Relaxed crystal structures

Sr2H2ICl (P4mm), relaxed in r2SCAN:
{"group": "P4mm", "cell": {"a": 4.187, "c": 7.988}, "sites": [["Sr", "1a", 0, 0, 0], ["Sr", "1b", 0.5, 0.5, 0.3406], ["H", "2c", 0.5, 0, 0.1844], ["I", "1a", 0, 0, 0.5539], ["Cl", "1b", 0.5, 0.5, 0.8931]]}

Sr3OTe2 (C2/c), relaxed in r2SCAN:
{"group": "C2/c", "cell": {"a": 7.013, "b": 14.052, "c": 15.666, "beta": 93.6}, "sites": [["Sr", "4e", 0, 0.0016, 0.25], ["Sr", "4e", 0, 0.4106, 0.25], ["Sr", "8f", 0.1976, 0.3354, 0.8656], ["Sr", "8f", 0.2393, 0.0949, 0.5409], ["O", "8f", 0.2283, 0.4995, 0.8355], ["Te", "8f", 0.2206, 0.2027, 0.3454], ["Te", "8f", 0.2427, 0.1043, 0.9265]]}

Sr2BeN2 (C2/m), relaxed in r2SCAN:
{"group": "C2/m", "cell": {"a": 12.163, "b": 3.916, "c": 9.45, "beta": 127.9}, "sites": [["Sr", "4i", 0.0955, 0, 0.3493], ["Sr", "4i", 0.2608, 0, 0.1558], ["Be", "4i", 0.4139, 0, 0.8799], ["N", "4i", 0.2659, 0, 0.681], ["N", "4i", 0.4294, 0, 0.0731]]}

Sr6P3N (Ia-3), relaxed in r2SCAN:
{"group": "Ia-3", "cell": {"a": 13.74}, "sites": [["Sr", "48e", 0.3804, 0.1639, 0.376], ["N", "8b", 0.25, 0.25, 0.25], ["P", "24d", 0.9606, 0, 0.25]]}

Sr3OTe2 (Pnma), relaxed in r2SCAN:
{"group": "Pnma", "cell": {"a": 12.777, "b": 4.454, "c": 13.306}, "sites": [["Te", "4c", 0.1698, 0.25, 0.4767], ["Te", "4c", 0.5128, 0.25, 0.6707], ["O", "4c", 0.2541, 0.25, 0.2009], ["Sr", "4c", 0.1456, 0.25, 0.062], ["Sr", "4c", 0.427, 0.25, 0.1442], ["Sr", "4c", 0.2732, 0.25, 0.7822]]}
